Relaxed surfaces of Mg6TiO8 (Cmcm)

Miller indices refer to the conventional cell with roughly a = 5.9 Å, b = 11.9 Å, c = 8.5 Å. A slab's termination, or an adsorbate's site, needn't be the most stable one. Unless it was free, the lattice is the bulk crystal's, which may come from another functional.

A (001) slab (24 Mg, 32 O and 4 Ti atoms), relaxed in r2SCAN with the first 30 atoms held:
60
Lattice="5.924 0 0 2.962 5.9089 0 0 0 29.7185" pbc="T T F"
O 1.517 0.115 11.59
O 4.407 0.115 11.59
Ti 5.924 1.361 11.59
Mg 2.962 1.595 11.59
O 4.57 2.838 11.59
O 7.277 2.838 11.59
Mg 5.924 4.429 11.59
O 5.924 1.446 13.532
Mg 1.483 0 13.71
Mg 4.441 0 13.71
O 2.962 1.491 13.736
Mg 1.481 2.954 13.71
Mg 4.443 2.954 13.71
O 5.924 4.418 13.685
O 2.962 4.463 13.888
Mg 2.962 1.48 15.83
O 1.609 3.07 15.83
O 4.315 3.07 15.83
Mg 5.924 4.314 15.83
Ti 2.962 4.548 15.83
O 4.479 5.793 15.83
O 7.369 5.793 15.83
O 2.962 4.463 17.772
O 2.962 1.491 17.925
Mg 1.483 0 17.95
Mg 4.441 0 17.95
Mg 1.481 2.954 17.95
Mg 4.443 2.954 17.95
O 5.924 4.418 17.976
O 5.924 1.446 18.128
Mg 2.962 1.479 7.338
Mg 5.924 4.266 7.348
O 1.661 3.105 7.351
O 4.263 3.105 7.351
Ti 2.962 4.576 7.446
O 4.49 5.758 7.358
O 7.358 5.758 7.358
O 2.962 4.494 9.312
Mg 1.504 0.014 9.465
Mg 4.42 0.014 9.465
O 2.962 1.501 9.451
Mg 4.451 2.949 9.464
Mg 7.397 2.949 9.464
O 5.924 4.41 9.512
O 5.924 1.448 9.646
O 1.503 0.115 20.06
O 4.421 0.115 20.06
Ti 5.924 1.369 20.077
Mg 2.962 1.579 20.079
O 4.571 2.838 20.056
O 7.277 2.838 20.056
Mg 5.924 4.431 20.058
O 5.924 1.461 22.073
Mg 1.547 3.026 22.125
Mg 4.377 3.026 22.125
O 5.924 4.427 22.132
O 2.962 1.491 22.19
Mg 4.435 5.857 22.159
Mg 7.413 5.857 22.159
O 2.962 4.46 22.475

A (120) slab (60 Mg, 80 O and 10 Ti atoms), relaxed in r2SCAN:
150
Lattice="8.4803 0 0 0 16.7343 0 0 0 23.4114" pbc="T T F"
O 6.36 3.209 7.273
O 2.12 15.705 7.262
O 4.264 1.059 7.546
O 8.457 1.059 7.546
Mg 0.011 3.143 7.51
Mg 4.229 3.143 7.51
O 4.463 5.194 7.539
O 8.257 5.194 7.539
O 6.36 7.049 7.468
Mg 4.243 7.308 7.474
Mg 8.477 7.308 7.474
O 2.12 7.56 7.467
O 0.216 9.446 7.486
O 4.025 9.446 7.486
O 2.12 11.469 7.511
Mg 4.37 11.506 7.523
Mg 8.35 11.506 7.523
O 6.36 11.714 7.545
O 0.039 13.635 7.541
O 4.201 13.635 7.541
Mg 6.36 13.668 7.506
Mg 2.12 0.934 7.586
Mg 6.36 1.11 7.603
O 2.12 2.99 7.602
Ti 2.12 9.453 7.62
Mg 2.12 13.681 7.573
Mg 0.092 15.706 7.571
Mg 4.148 15.706 7.571
O 6.36 15.715 7.604
Ti 6.36 5.121 7.733
Ti 2.12 3.2 9.499
Mg 6.36 7.413 9.502
O 2.12 9.433 9.479
O 6.36 0.901 9.62
Mg 0.006 1.069 9.614
Mg 4.234 1.069 9.614
O 2.12 1.219 9.634
O 0.175 3.176 9.593
O 4.065 3.176 9.593
Mg 0.035 5.234 9.609
Mg 4.205 5.234 9.609
O 6.36 5.309 9.587
O 0.031 7.339 9.578
Mg 2.12 7.289 9.605
O 4.21 7.339 9.578
Mg 4.283 9.429 9.601
Mg 8.437 9.429 9.601
O 4.247 11.505 9.639
Mg 6.36 11.53 9.598
O 8.473 11.505 9.639
Mg 4.245 13.615 9.614
Mg 8.476 13.615 9.614
O 6.36 13.714 9.564
O 4.423 15.696 9.649
O 8.297 15.696 9.649
O 2.12 5.193 9.709
Mg 2.12 11.485 9.671
O 2.12 13.523 9.686
Ti 6.36 15.635 9.715
O 6.36 9.425 9.767
O 2.12 3.142 11.537
Mg 6.36 1.168 11.631
O 6.36 7.384 11.569
Ti 2.12 13.701 11.63
O 0.024 1.073 11.705
Mg 2.12 1.079 11.693
O 4.217 1.073 11.705
Mg 0 3.156 11.706
Mg 4.24 3.156 11.706
O 4.264 5.239 11.706
Mg 6.36 5.233 11.718
O 8.457 5.239 11.706
Mg 4.247 7.329 11.695
Mg 8.474 7.329 11.695
O 4.421 9.397 11.714
O 8.299 9.397 11.714
O 6.36 11.338 11.695
Mg 0 11.523 11.706
Mg 4.24 11.523 11.706
O 2.12 11.709 11.716
O 0.181 13.65 11.697
O 4.059 13.65 11.697
Mg 0.007 15.718 11.717
Mg 4.233 15.718 11.717
O 6.36 15.824 11.656
Mg 2.12 5.145 11.78
O 2.12 7.223 11.755
Ti 6.36 9.346 11.781
O 2.12 15.663 11.842
O 6.36 3.17 11.875
O 2.12 13.622 13.645
O 6.36 1.12 13.702
Ti 2.12 7.412 13.696
O 6.36 9.524 13.726
Mg 6.36 11.562 13.74
O 2.12 1.004 13.825
Mg 4.275 1.078 13.802
Mg 8.445 1.078 13.802
O 4.415 3.136 13.819
O 8.305 3.136 13.819
O 6.36 5.094 13.778
Mg 4.247 5.244 13.797
Mg 8.474 5.244 13.797
O 2.12 5.412 13.791
O 0.183 7.351 13.762
O 4.057 7.351 13.762
O 2.12 9.333 13.847
Mg 0.005 9.432 13.798
Mg 4.235 9.432 13.798
O 0.007 11.542 13.772
Mg 2.12 11.517 13.813
O 4.233 11.542 13.772
Mg 0.043 13.618 13.811
Mg 4.197 13.618 13.811
O 4.271 15.708 13.834
O 8.45 15.708 13.834
Mg 6.36 15.758 13.806
Ti 6.36 3.112 13.912
O 6.36 13.614 13.932
Mg 2.12 15.634 13.91
Ti 2.12 1.192 15.679
O 6.36 3.323 15.809
Mg 2.12 5.203 15.809
Mg 6.36 5.378 15.825
O 2.12 7.331 15.807
Mg 4.332 7.341 15.84
Mg 8.388 7.341 15.84
Mg 6.36 9.365 15.838
Ti 6.36 13.594 15.791
O 0.223 1.118 15.872
O 4.017 1.118 15.872
Mg 4.251 3.169 15.902
Mg 8.469 3.169 15.902
O 0.024 5.253 15.865
O 4.216 5.253 15.865
Mg 2.12 9.379 15.906
O 4.279 9.412 15.87
O 8.442 9.412 15.87
O 2.12 11.333 15.866
Mg 0.13 11.541 15.888
Mg 4.11 11.541 15.888
O 6.36 11.577 15.901
O 4.456 13.601 15.926
O 8.265 13.601 15.926
O 6.36 15.487 15.944
Mg 0.003 15.739 15.938
Mg 4.237 15.739 15.938
O 2.12 15.997 15.944
O 2.12 3.103 16.139
O 6.36 7.342 16.149

A (130) slab (48 Mg, 64 O and 8 Ti atoms), relaxed in r2SCAN with the first 46 atoms held:
120
Lattice="8.4803 0 0 0 10.6713 0 0 0 27.4107" pbc="T T F"
O 6.36 2.928 11.36
Mg 0 2.893 11.475
Mg 4.24 2.893 11.475
O 2.12 2.8 11.552
O 4.266 0.835 11.898
Mg 6.36 0.841 11.889
O 8.455 0.835 11.898
Mg 2.12 0.778 11.985
O 2.12 9.421 12.129
Mg 0 9.463 12.296
Mg 4.24 9.463 12.296
O 6.36 9.505 12.463
Mg 6.36 7.477 12.608
O 0.026 7.42 12.695
Mg 2.12 7.414 12.704
O 4.214 7.42 12.695
O 6.36 5.455 13.04
Mg 0 5.362 13.117
Mg 4.24 5.362 13.117
O 2.12 5.327 13.233
Ti 2.12 3.374 13.43
O 0.178 3.327 13.5
O 4.062 3.327 13.5
Mg 0 1.258 13.936
Mg 4.24 1.258 13.936
O 2.12 1.429 13.91
O 6.36 1.088 13.962
Ti 6.36 9.814 14.443
O 4.418 9.861 14.373
O 8.302 9.861 14.373
O 6.36 7.861 14.64
O 2.12 7.733 14.833
Mg 0 7.825 14.755
Mg 4.24 7.825 14.755
O 4.266 5.768 15.178
Mg 6.36 5.774 15.169
O 8.455 5.768 15.178
Mg 2.12 5.711 15.265
O 2.12 3.683 15.409
Mg 0 3.725 15.577
Mg 4.24 3.725 15.577
O 6.36 3.767 15.744
Mg 6.36 1.739 15.888
O 0.026 1.681 15.975
Mg 2.12 1.675 15.984
O 4.214 1.681 15.975
O 6.36 1.653 7.302
O 2.12 2.014 7.269
Mg 0.251 1.644 7.36
Mg 3.989 1.644 7.36
O 4.455 10.509 7.876
O 8.266 10.509 7.876
O 6.36 8.597 7.954
Ti 6.36 10.561 8.04
Mg 0.013 8.57 8.22
Mg 4.227 8.57 8.22
O 2.12 8.483 8.323
Mg 2.12 6.508 8.728
O 4.267 6.587 8.655
Mg 6.36 6.647 8.69
O 8.453 6.587 8.655
O 2.12 4.571 8.867
Mg 0.114 4.606 9.096
Mg 4.126 4.606 9.096
O 6.36 4.591 9.108
Mg 2.12 2.59 9.219
Mg 6.36 2.565 9.197
O 0.013 2.495 9.295
O 4.227 2.495 9.295
O 6.36 0.506 9.799
Mg 0.043 0.411 9.871
Mg 4.197 0.411 9.871
O 2.12 0.381 9.953
Ti 2.12 9.092 10.141
O 0.17 9.056 10.25
O 4.071 9.056 10.25
O 6.36 6.82 10.706
Mg 0.016 7.008 10.678
Mg 4.224 7.008 10.678
O 2.12 7.157 10.667
O 4.425 4.917 11.104
O 8.296 4.917 11.104
Ti 6.36 4.873 11.167
O 6.36 10.383 16.306
Mg 0.003 10.318 16.382
Mg 4.237 10.318 16.382
O 2.12 10.253 16.481
Ti 2.12 8.32 16.662
O 0.19 8.266 16.76
O 4.05 8.266 16.76
O 6.36 6.029 17.213
Mg 4.252 6.2 17.213
Mg 8.469 6.2 17.213
O 2.12 6.392 17.168
O 4.415 4.12 17.688
Ti 6.36 4.098 17.734
O 8.305 4.12 17.688
O 6.36 2.103 17.997
O 2.12 1.977 18.068
Mg 4.302 2.015 18.191
Mg 8.418 2.015 18.191
Mg 6.36 10.606 18.39
O 4.263 10.669 18.41
O 8.458 10.669 18.41
Mg 2.12 10.641 18.468
O 2.12 8.675 18.779
Mg 4.344 8.677 18.798
Mg 8.376 8.677 18.798
Mg 6.36 6.77 19.135
O 6.36 8.741 19.085
Mg 2.12 6.714 19.16
O 4.253 6.682 19.219
O 8.468 6.682 19.219
Ti 2.12 3.077 19.609
O 6.36 4.75 19.574
Mg 4.335 4.706 19.716
Mg 8.386 4.706 19.716
O 2.12 4.881 19.794
O 0.427 2.757 20.119
O 3.814 2.757 20.119
